Relaxed structures: P63/mmc PtSn(10-10) on I41/amd Sn(100)

5 cells of PtSn(10-10) on 6 of Sn(100), with [2-423] along [001]; the film is strained by +3.7% and −4.7% in the plane and +1.5% along its normal. The learned potential PET-MAD placed the film on the substrate, for up to three pairs of terminations. DFT then relaxed up to 6 Å on each side of the interface, with the rest of the substrate held and the rest of the film rigid, and the same atoms of each slab alone.

The interface (40 Pt and 88 Sn atoms), relaxed in r2SCAN+rVV10:
128
Lattice="-9.5558 0 0 -3.1853 -11.6729 0 0 0 38.4" pbc="T T F"
Sn -9.994 -8.751 7.134
Sn -6.809 -8.751 7.134
Sn -3.623 -8.751 7.134
Sn -9.994 -2.914 7.134
Sn -6.809 -2.914 7.134
Sn -3.623 -2.914 7.134
Sn -9.995 -11.669 7.174
Sn -6.81 -11.669 7.174
Sn -3.624 -11.669 7.174
Sn -9.995 -5.833 7.174
Sn -6.81 -5.833 7.174
Sn -3.624 -5.833 7.174
Sn -11.319 -8.756 9.874
Sn -8.133 -8.756 9.874
Sn -4.948 -8.756 9.874
Sn -8.607 -5.838 9.893
Sn -5.422 -5.838 9.893
Sn -2.237 -5.838 9.893
Sn -8.133 -2.92 9.874
Sn -4.948 -2.92 9.874
Sn -1.763 -2.92 9.874
Sn -8.607 -0.002 9.893
Sn -5.422 -0.002 9.893
Sn -2.237 -0.002 9.893
Sn -3.694 -2.935 12.645
Sn -3.793 -8.825 12.681
Sn -6.783 -8.723 12.708
Sn -9.851 -5.837 12.656
Sn -6.823 -5.737 12.687
Sn -10.229 -2.874 12.659
Sn -12.426 -11.656 12.833
Sn -10.127 -8.792 12.91
Sn -3.531 -5.868 12.902
Sn -3.475 -0.006 12.94
Sn -6.963 -2.768 13.034
Sn -9.545 -11.573 13.8
Sn -1.488 -0.637 15.165
Sn -2.688 -8.666 15.425
Sn -8.013 -8.564 15.41
Sn -5.801 -5.967 15.431
Sn -1.578 -5.716 15.372
Sn -8.992 -3.157 15.387
Sn -4.844 -3.049 15.395
Sn -8.512 -5.933 16.844
Sn -5.272 -8.513 16.876
Sn -2.358 -3.341 16.902
Sn -11.532 -10.97 16.966
Sn -5.849 -0.89 16.966
Sn -2.219 -0.058 17.998
Sn -8.607 -9.439 18.093
Sn -2.223 -7.092 18.082
Sn -5.406 -4.71 18.126
Sn -8.617 -2.416 18.157
Pt -4.64 -7.099 19.249
Pt -4.597 -0.103 19.249
Pt -10.998 -9.441 19.263
Pt -6.194 -9.409 19.31
Pt -9.372 -7.069 19.263
Pt -7.814 -4.777 19.298
Pt -2.999 -4.752 19.263
Pt -6.231 -2.385 19.325
Pt -1.481 -2.408 19.299
Pt -9.435 -0.061 19.337
Sn -3.814 -9.411 20.582
Sn -7.007 -7.101 20.572
Sn -10.2 -4.747 20.57
Sn -3.842 -2.414 20.58
Sn -7.002 -0.063 20.591
Sn -7.019 -10.603 21.633
Sn -10.197 -8.237 21.624
Sn -3.831 -5.92 21.621
Sn -7.028 -3.607 21.654
Sn -0.662 -1.258 21.659
Pt -9.405 -10.586 22.925
Pt -4.635 -10.581 22.932
Pt -7.82 -8.254 22.915
Pt -3.029 -8.253 22.917
Pt -11.009 -5.913 22.923
Pt -6.214 -5.93 22.925
Pt -9.409 -3.587 22.93
Pt -4.634 -3.589 22.917
Pt -7.816 -1.253 22.916
Pt -3.036 -1.257 22.939
Sn -11.798 -10.589 24.191
Sn -5.427 -8.254 24.191
Sn -8.612 -5.92 24.191
Sn -2.242 -3.585 24.191
Sn -5.427 -1.25 24.191
Sn -8.613 -9.421 25.287
Sn -2.243 -7.087 25.287
Sn -5.428 -4.752 25.287
Sn -8.613 -2.417 25.287
Sn -2.243 -0.083 25.287
Pt -11.006 -9.422 26.537
Pt -6.224 -9.421 26.539
Pt -9.409 -7.087 26.539
Pt -4.635 -7.087 26.537
Pt -7.82 -4.753 26.537
Pt -3.039 -4.752 26.539
Pt -6.224 -2.418 26.539
Pt -1.45 -2.418 26.537
Pt -9.409 -0.083 26.539
Pt -4.635 -0.083 26.537
Sn -3.835 -9.422 27.803
Sn -7.02 -7.087 27.803
Sn -10.206 -4.753 27.803
Sn -3.835 -2.418 27.803
Sn -7.02 -0.083 27.803
Sn -7.022 -10.591 28.878
Sn -10.207 -8.256 28.878
Sn -3.837 -5.922 28.878
Sn -7.022 -3.587 28.878
Sn -0.651 -1.252 28.878
Pt -9.403 -10.568 30.098
Pt -4.641 -10.612 30.092
Pt -7.826 -8.277 30.092
Pt -3.032 -8.233 30.098
Pt -11.011 -5.942 30.092
Pt -6.217 -5.898 30.098
Pt -9.403 -3.564 30.098
Pt -4.641 -3.608 30.092
Pt -7.826 -1.273 30.092
Pt -3.032 -1.229 30.098
Sn -11.798 -10.589 31.273
Sn -5.428 -8.255 31.273
Sn -8.613 -5.92 31.273
Sn -2.242 -3.586 31.273
Sn -5.428 -1.251 31.273

The strained slab of P63/mmc PtSn(10-10) alone (40 Pt and 40 Sn atoms), relaxed in r2SCAN+rVV10:
80
Lattice="-9.5558 0 0 -3.1853 -11.6729 0 0 0 26.88" pbc="T T F"
Sn -8.622 -9.425 6.861
Sn -2.253 -7.093 6.86
Sn -5.439 -4.758 6.862
Sn -8.622 -2.422 6.86
Sn -2.254 -0.09 6.861
Pt -11.011 -9.443 8.066
Pt -6.232 -9.41 8.064
Pt -9.419 -7.074 8.064
Pt -4.642 -7.108 8.065
Pt -7.828 -4.773 8.066
Pt -3.049 -4.74 8.064
Pt -6.233 -2.406 8.064
Pt -1.455 -2.44 8.066
Pt -9.42 -0.071 8.065
Pt -4.642 -0.104 8.065
Sn -3.844 -9.426 9.265
Sn -7.031 -7.092 9.264
Sn -10.216 -4.758 9.265
Sn -3.844 -2.422 9.265
Sn -7.031 -0.089 9.265
Sn -7.03 -10.593 10.362
Sn -10.216 -8.258 10.363
Sn -3.845 -5.923 10.362
Sn -7.03 -3.589 10.362
Sn -0.66 -1.254 10.363
Pt -9.415 -10.6 11.617
Pt -4.646 -10.585 11.618
Pt -7.832 -8.251 11.618
Pt -3.045 -8.266 11.617
Pt -11.017 -5.916 11.618
Pt -6.23 -5.931 11.617
Pt -9.415 -3.597 11.617
Pt -4.646 -3.581 11.618
Pt -3.045 -1.262 11.617
Pt -7.831 -1.247 11.618
Sn -11.808 -10.593 12.892
Sn -5.438 -8.258 12.892
Sn -8.623 -5.923 12.892
Sn -2.252 -3.589 12.892
Sn -5.438 -1.254 12.892
Sn -8.624 -9.425 13.987
Sn -2.253 -7.09 13.987
Sn -5.439 -4.756 13.987
Sn -8.624 -2.421 13.987
Sn -2.253 -0.086 13.987
Pt -11.016 -9.425 15.238
Pt -6.235 -9.425 15.24
Pt -9.42 -7.09 15.24
Pt -4.646 -7.091 15.238
Pt -7.831 -4.756 15.238
Pt -3.05 -4.756 15.24
Pt -6.235 -2.421 15.24
Pt -1.46 -2.422 15.238
Pt -9.42 -0.087 15.24
Pt -4.646 -0.087 15.238
Sn -3.846 -9.425 16.503
Sn -7.031 -7.091 16.503
Sn -10.216 -4.756 16.503
Sn -3.846 -2.422 16.503
Sn -7.031 -0.087 16.503
Sn -7.033 -10.594 17.579
Sn -10.218 -8.26 17.579
Sn -3.847 -5.925 17.579
Sn -7.033 -3.591 17.579
Sn -0.662 -1.256 17.579
Pt -9.413 -10.571 18.799
Pt -4.652 -10.615 18.793
Pt -7.837 -8.281 18.793
Pt -3.043 -8.237 18.799
Pt -11.022 -5.946 18.793
Pt -6.228 -5.902 18.799
Pt -9.413 -3.567 18.799
Pt -4.652 -3.612 18.793
Pt -7.837 -1.277 18.793
Pt -3.043 -1.233 18.799
Sn -11.809 -10.593 19.974
Sn -5.438 -8.259 19.974
Sn -8.624 -5.924 19.974
Sn -2.253 -3.589 19.974
Sn -5.438 -1.255 19.974
